Relaxed structures: Fm-3m Ag(100) on Fm-3m ZrC(100)

13 cells of Ag(100) on 10 of ZrC(100), with [05-1] along [01-2]; the film is strained by +1.1% and +1.1% in the plane and −1.6% along its normal. The learned potential PET-MAD placed the film on the substrate, for up to three pairs of terminations. DFT then relaxed up to 6 Å on each side of the interface, with the rest of the substrate held and the rest of the film rigid, and the same atoms of each slab alone.

The interface (Ag78C50Zr50), relaxed in r2SCAN+rVV10:
178
Lattice="3.3272 9.9815 0 -9.9815 3.3272 0 0 0 35.84" pbc="T T F"
C -1.665 1.66 7.018
C -8.319 4.987 7.018
C -4.992 4.988 7.018
C -1.665 4.987 7.018
C 1.662 4.988 7.018
C -4.992 8.315 7.018
C -1.665 8.315 7.018
C 1.662 8.315 7.018
C -4.992 11.642 7.018
C -1.665 11.642 7.018
Zr -6.657 3.326 7.093
Zr -3.33 3.326 7.093
Zr -0.003 3.326 7.093
Zr -6.657 6.654 7.093
Zr -3.33 6.654 7.093
Zr -0.003 6.654 7.093
Zr -6.657 9.981 7.093
Zr -3.33 9.981 7.093
Zr -0.003 9.981 7.093
Zr 3.324 9.981 7.093
C -6.657 3.325 9.348
C -3.33 3.325 9.348
C -0.003 3.325 9.348
C -6.657 6.652 9.348
C -3.33 6.653 9.348
C -0.003 6.653 9.348
C -6.657 9.98 9.348
C -3.33 9.98 9.348
C -0.003 9.98 9.348
C 3.324 9.98 9.348
Zr -4.992 1.665 9.386
Zr -1.665 1.665 9.386
Zr -8.319 4.992 9.386
Zr -4.992 4.992 9.386
Zr -1.665 4.992 9.386
Zr 1.662 4.992 9.386
Zr -4.992 8.319 9.386
Zr -1.665 8.319 9.386
Zr 1.662 8.319 9.386
Zr -4.992 11.646 9.386
Zr 0 0 11.707
C -4.991 1.664 11.707
C -1.664 1.664 11.707
Zr -6.654 3.327 11.707
Zr -3.327 3.327 11.707
Zr 0 3.327 11.707
C -8.318 4.991 11.707
C -4.991 4.991 11.707
C -1.664 4.991 11.707
C 1.664 4.991 11.707
Zr -6.654 6.654 11.707
Zr -3.327 6.654 11.707
Zr 0 6.654 11.707
C -4.991 8.318 11.707
C -1.664 8.318 11.707
C 1.664 8.318 11.707
Zr -6.654 9.982 11.707
Zr -3.327 9.982 11.707
Zr 0 9.982 11.707
C -4.991 11.645 11.707
Zr -1.664 1.657 14.032
Zr -8.323 4.988 14.037
Zr -4.992 4.989 14.041
Zr -1.661 4.988 14.035
Zr 1.661 4.992 14.034
Zr -4.991 8.317 14.036
Zr -1.659 8.319 14.036
Zr 1.664 8.321 14.029
Zr -4.995 11.645 14.028
Zr -1.664 11.639 14.034
C -6.657 3.323 14.086
C -3.326 3.323 14.085
C 0 3.324 14.082
C -6.658 6.653 14.092
C -3.325 6.654 14.092
C -0.002 6.654 14.077
C -6.655 9.98 14.074
C -3.328 9.98 14.082
C 0 9.983 14.081
C -6.653 13.306 14.08
Zr -6.641 3.322 16.314
Zr -3.322 3.339 16.314
Zr 0.004 3.321 16.312
Zr -6.656 6.644 16.325
Zr -3.334 6.656 16.324
Zr -0.012 6.659 16.31
Zr -6.666 9.962 16.302
Zr -3.343 9.976 16.311
Zr 0.003 9.997 16.325
Zr -6.639 13.291 16.325
C -1.67 1.647 16.437
C -8.331 4.996 16.42
C -4.994 4.983 16.395
C -1.659 4.976 16.407
C 1.661 5.006 16.418
C -4.985 8.32 16.4
C -1.646 8.31 16.428
C 1.669 8.322 16.413
C -5.003 11.643 16.436
C -1.675 11.63 16.423
Ag -1.221 4.516 18.681
Ag -5.064 4.784 18.693
Ag -8.985 5.16 18.704
Ag 1.441 5.802 18.692
Ag -0.769 8.363 18.702
Ag -4.767 8.715 18.683
Ag -2.088 10.94 18.716
Ag 1.766 10.182 18.798
Ag -6.355 11.263 18.83
Ag -3.175 2.467 19.02
Ag -7.441 2.878 19.007
Ag -2.896 6.619 19.149
Ag -6.889 6.978 19.159
Ag 1.492 8.058 20.672
Ag -1.156 2.219 20.799
Ag -9.52 3.24 20.85
Ag 0.929 3.987 20.798
Ag -0.677 6.321 20.792
Ag -2.575 8.724 20.827
Ag -6.648 9.187 20.832
Ag -0.239 10.333 20.823
Ag -4.327 10.818 20.8
Ag -5.338 2.749 20.863
Ag -3.063 4.491 20.899
Ag -7.145 4.935 20.911
Ag -4.873 6.809 20.971
Ag -3.287 2.426 22.815
Ag -7.435 2.922 22.828
Ag -1.016 4.261 22.84
Ag -9.203 5.267 22.849
Ag 1.294 6.053 22.814
Ag -2.766 6.576 22.814
Ag -6.95 7.083 22.815
Ag -0.493 8.336 22.816
Ag 1.786 10.119 22.813
Ag -2.279 10.666 22.84
Ag -6.412 11.174 22.811
Ag -5.104 4.751 22.88
Ag -4.609 8.869 22.859
Ag -1.272 2.201 24.816
Ag -5.367 2.713 24.816
Ag -9.461 3.224 24.816
Ag 1.032 3.992 24.816
Ag -3.063 4.504 24.816
Ag -7.158 5.016 24.816
Ag -0.76 6.296 24.816
Ag -4.855 6.808 24.816
Ag 1.544 8.087 24.816
Ag -2.551 8.599 24.816
Ag -6.646 9.111 24.816
Ag -0.248 10.391 24.816
Ag -4.343 10.903 24.816
Ag -3.323 2.455 26.837
Ag -7.418 2.966 26.837
Ag -1.02 4.246 26.837
Ag -5.115 4.758 26.837
Ag -9.21 5.27 26.837
Ag 1.284 6.038 26.837
Ag -2.811 6.55 26.837
Ag -6.906 7.062 26.837
Ag -0.508 8.341 26.837
Ag -4.603 8.853 26.837
Ag 1.796 10.133 26.837
Ag -2.299 10.645 26.837
Ag -6.394 11.156 26.837
Ag -1.277 2.2 28.81
Ag -5.372 2.712 28.81
Ag -9.466 3.224 28.81
Ag 1.027 3.991 28.81
Ag -3.068 4.503 28.81
Ag -7.163 5.015 28.81
Ag -0.765 6.295 28.81
Ag -4.86 6.807 28.81
Ag 1.539 8.087 28.81
Ag -2.556 8.598 28.81
Ag -6.651 9.11 28.81
Ag -0.253 10.39 28.81
Ag -4.348 10.902 28.81

The strained slab of Fm-3m Ag(100) alone (Ag78), relaxed in r2SCAN+rVV10:
78
Lattice="3.3272 9.9815 0 -9.9815 3.3272 0 0 0 23.04" pbc="T T F"
Ag -3.324 2.447 6.584
Ag -7.419 2.958 6.584
Ag -1.02 4.238 6.584
Ag -5.115 4.75 6.584
Ag -9.21 5.262 6.584
Ag 1.283 6.03 6.584
Ag -2.812 6.542 6.584
Ag -6.907 7.053 6.584
Ag -0.508 8.333 6.584
Ag -4.603 8.845 6.584
Ag 1.795 10.125 6.584
Ag -2.3 10.637 6.584
Ag -6.395 11.148 6.584
Ag -1.276 2.19 8.543
Ag -5.371 2.702 8.543
Ag -9.466 3.214 8.543
Ag 1.028 3.982 8.543
Ag -3.067 4.494 8.543
Ag -7.162 5.006 8.543
Ag -0.764 6.285 8.543
Ag -4.859 6.797 8.543
Ag 1.54 8.077 8.543
Ag -2.555 8.589 8.543
Ag -6.65 9.101 8.543
Ag -0.252 10.38 8.543
Ag -4.347 10.892 8.543
Ag -3.322 2.446 10.53
Ag -7.417 2.958 10.53
Ag -1.018 4.238 10.53
Ag -5.114 4.75 10.53
Ag -9.209 5.261 10.53
Ag 1.285 6.029 10.53
Ag -2.81 6.541 10.53
Ag -6.905 7.053 10.53
Ag -0.507 8.333 10.53
Ag -4.602 8.845 10.53
Ag 1.797 10.124 10.53
Ag -2.298 10.636 10.53
Ag -6.393 11.148 10.53
Ag -1.273 2.19 12.526
Ag -5.368 2.702 12.526
Ag -9.463 3.214 12.526
Ag 1.03 3.982 12.526
Ag -3.065 4.494 12.526
Ag -7.16 5.005 12.526
Ag -0.761 6.285 12.526
Ag -4.856 6.797 12.526
Ag 1.542 8.077 12.526
Ag -2.553 8.589 12.526
Ag -6.648 9.101 12.526
Ag -0.25 10.38 12.526
Ag -4.345 10.892 12.526
Ag -3.325 2.444 14.546
Ag -7.42 2.956 14.546
Ag -1.022 4.236 14.546
Ag -5.116 4.748 14.546
Ag -9.211 5.259 14.546
Ag 1.282 6.027 14.546
Ag -2.813 6.539 14.546
Ag -6.908 7.051 14.546
Ag -0.51 8.331 14.546
Ag -4.605 8.842 14.546
Ag 1.794 10.122 14.546
Ag -2.301 10.634 14.546
Ag -6.396 11.146 14.546
Ag -1.278 2.19 16.52
Ag -5.373 2.701 16.52
Ag -9.468 3.213 16.52
Ag 1.025 3.981 16.52
Ag -3.07 4.493 16.52
Ag -7.165 5.005 16.52
Ag -0.766 6.285 16.52
Ag -4.862 6.796 16.52
Ag 1.537 8.076 16.52
Ag -2.558 8.588 16.52
Ag -6.653 9.1 16.52
Ag -0.255 10.379 16.52
Ag -4.35 10.891 16.52
